Relaxed structures from a DFT study of a free-standing (112) film of 8 cation layers cut from tetragonal (P42/nmc) HfO2; indexed on a 3.6 × 3.6 × 5.2 Å cell, in-plane lattice relaxed, with areas as cut, bare

They can include metastable forms, forms that only their symmetry keeps from distorting, and reference structures, such as a clean host or a free molecule. Many lattices were held, and may come from another functional. Learned potentials proposed many of the starting structures, and made any amorphous part.

A film (16 Hf and 32 O atoms), relaxed in r2SCAN+rVV10 with the lattice free:
48
Lattice="5.1722 -0.0284 0 -0.0383 6.6593 0 0 0 28.7" pbc="T T F"
O 3.528 5.301 6.978
O 1.476 1.958 7.483
O 3.952 2.02 7.627
Hf 2.779 0.266 7.858
Hf 2.717 3.694 7.852
O 1.305 5.366 7.974
Hf 0.177 1.984 9.107
O 4.192 0.095 9.348
O 4.17 3.859 9.43
O 1.595 3.442 9.627
O 1.647 0.585 9.743
Hf 0.525 5.365 9.803
O 4.528 1.904 11.159
O 2.006 5.27 11.211
Hf 3.217 3.674 11.326
Hf 2.993 0.384 11.52
O 4.509 5.493 11.613
O 2.026 2.168 11.894
Hf 0.422 2.111 13.141
O 4.146 3.557 13.148
O 1.502 0.141 13.17
O 4.04 0.576 13.481
O 1.417 3.955 13.643
Hf 5.125 5.344 13.658
Hf 2.593 0.477 15.041
O 1.129 1.895 15.056
O 3.679 5.245 15.218
O 1.044 5.709 15.529
O 3.572 2.264 15.551
Hf 2.124 3.739 15.558
O 0.52 3.682 16.806
O 3.21 0.328 17.086
Hf 4.725 5.438 17.18
Hf 4.502 2.147 17.373
O 0.541 0.58 17.489
O 3.191 3.916 17.54
Hf 2.022 0.484 18.897
O 0.902 5.264 18.957
O 0.953 2.407 19.073
O 3.55 1.962 19.27
O 3.529 5.726 19.351
Hf 2.372 3.865 19.593
O 1.243 0.483 20.726
Hf 5.004 2.127 20.848
Hf 4.942 5.555 20.842
O 3.768 3.801 21.072
O 1.072 3.891 21.217
O 4.193 0.52 21.722
